Relaxed structures: Fm-3m Pt(110) on Pm-3m CsPbF3(110)

3 cells of Pt(110) on 1 of CsPbF3(110), with [1-1-2] along [001]; the film is strained by −0.4% and −0.4% in the plane and +0.8% along its normal. The learned potential PET-MAD placed the film on the substrate, for up to three pairs of terminations. DFT then relaxed up to 6 Å on each side of the interface, with the rest of the substrate held and the rest of the film rigid, and the same atoms of each slab alone.

The interface (Cs6F18Pb6Pt27), relaxed in r2SCAN+rVV10:
57
Lattice="4.8015 0 0 0 6.7903 0 0 0 44.8" pbc="T T F"
F 2.4 2.374 6.878
Pb 2.396 0.246 7.601
Cs 4.8 3.562 7.895
F 0.002 0.367 7.987
F 2.386 5.195 9.31
F 2.399 1.35 9.522
Cs 0.004 0.016 11.043
Pb 2.408 3.43 10.993
F 0.018 3.486 11.199
F 2.401 1.698 12.68
F 2.401 5.093 12.68
F 0 0 14.377
Pb 2.401 0 14.377
Cs 0 3.395 14.377
F 2.401 1.698 16.075
F 2.401 5.093 16.075
Cs 0 0 17.773
F 0 3.395 17.773
Pb 2.401 3.395 17.773
F 2.401 1.698 19.47
F 2.401 5.093 19.47
F 4.797 6.762 20.831
Cs 0.004 3.391 21.093
Pb 2.393 6.761 21.118
F 2.413 4.739 22.545
F 2.369 1.841 22.878
Cs 4.761 0.263 24.034
F 4.766 3.748 24.064
Pb 2.411 3.55 24.528
F 2.368 5.949 25.015
Pt 3.461 1.95 26.963
Pt 0.272 4.172 27.011
Pt 1.908 6.436 27.006
Pt 1.068 1.923 28.178
Pt 2.679 4.169 28.24
Pt 4.293 6.461 28.188
Pt 1.872 6.464 29.636
Pt 3.48 1.928 29.699
Pt 0.279 4.19 29.71
Pt 1.081 1.919 31.04
Pt 4.269 6.462 31.035
Pt 2.673 4.203 31.058
Pt 3.473 1.93 32.456
Pt 0.272 4.194 32.456
Pt 1.873 6.457 32.456
Pt 1.073 1.931 33.828
Pt 2.673 4.194 33.828
Pt 4.274 6.458 33.828
Pt 3.475 1.931 35.224
Pt 0.274 4.195 35.224
Pt 1.874 6.458 35.224
Pt 1.078 1.929 36.724
Pt 2.678 4.192 36.724
Pt 4.279 6.456 36.724
Pt 3.48 1.93 37.916
Pt 0.28 4.194 37.916
Pt 1.88 6.457 37.916

The strained slab of Fm-3m Pt(110) alone (Pt27), relaxed in r2SCAN+rVV10:
27
Lattice="4.8015 0 0 0 6.7903 0 0 0 24" pbc="T T F"
Pt 3.465 1.936 6.565
Pt 0.264 4.199 6.565
Pt 1.864 6.463 6.565
Pt 1.064 1.936 7.74
Pt 2.664 4.199 7.74
Pt 4.265 6.463 7.74
Pt 3.463 1.935 9.26
Pt 0.262 4.199 9.26
Pt 1.863 6.462 9.26
Pt 1.062 1.935 10.595
Pt 2.663 4.199 10.595
Pt 4.263 6.462 10.595
Pt 3.462 1.936 12.009
Pt 0.262 4.199 12.009
Pt 1.862 6.463 12.009
Pt 1.062 1.936 13.381
Pt 2.663 4.199 13.381
Pt 4.263 6.463 13.381
Pt 3.464 1.937 14.777
Pt 0.263 4.2 14.777
Pt 1.864 6.463 14.777
Pt 1.067 1.934 16.277
Pt 2.668 4.197 16.277
Pt 4.268 6.461 16.277
Pt 3.47 1.935 17.469
Pt 0.269 4.199 17.469
Pt 1.869 6.462 17.469
